Relaxed structures: Im-3m Li(111) on I4/mmm Mn2Au(110)

1 cell of Li(111) on 1 of Mn2Au(110), with [1-10] along [1-10]; the film is strained by −0.7% and −4.8% in the plane and +1.8% along its normal. The learned potential PET-MAD placed the film on the substrate, for up to three pairs of terminations. DFT then relaxed up to 6 Å on each side of the interface, with the rest of the substrate held and the rest of the film rigid, and the same atoms of each slab alone.

The interface (Au5Li12Mn10), relaxed in r2SCAN+rVV10:
27
Lattice="4.6756 0 0 -2.3378 4.2267 0 0 0 34.56" pbc="T T F"
Au 0 0 6.503
Mn 2.338 1.426 6.503
Mn 0 2.801 6.503
Au 2.338 0 8.84
Mn 0 1.426 8.84
Mn 2.338 2.801 8.84
Au 0 0 11.178
Mn 2.338 1.426 11.178
Mn 0 2.801 11.178
Mn -0.012 1.418 13.528
Mn 2.324 2.809 13.521
Au -0.015 4.222 13.498
Mn 2.332 1.423 15.778
Mn -0.006 2.805 15.813
Au 2.336 4.223 15.937
Li 3.106 0.043 18.076
Li 0.694 1.305 18.1
Li 2.964 2.86 18.127
Li 0.072 2.8 20.289
Li 2.41 1.346 20.775
Li -2.268 4.149 21.713
Li 0.07 2.689 23.029
Li 2.411 1.253 23.926
Li 2.412 4.048 25.053
Li 0.075 2.622 26.083
Li 2.414 1.181 26.793
Li 2.414 3.962 28.153

The strained slab of Im-3m Li(111) alone (Li12), relaxed in r2SCAN+rVV10:
12
Lattice="4.6756 0 0 -2.3378 4.2267 0 0 0 25.6" pbc="T T F"
Li 0.068 2.898 7.096
Li 2.41 1.448 8.392
Li 0.072 0.01 9.111
Li 0.071 2.807 10.209
Li 2.413 1.358 11.301
Li -2.261 4.138 12.224
Li 0.078 2.702 13.331
Li 2.419 1.267 14.228
Li 2.42 4.061 15.355
Li 0.083 2.635 16.386
Li 2.422 1.194 17.096
Li 2.422 3.975 18.455
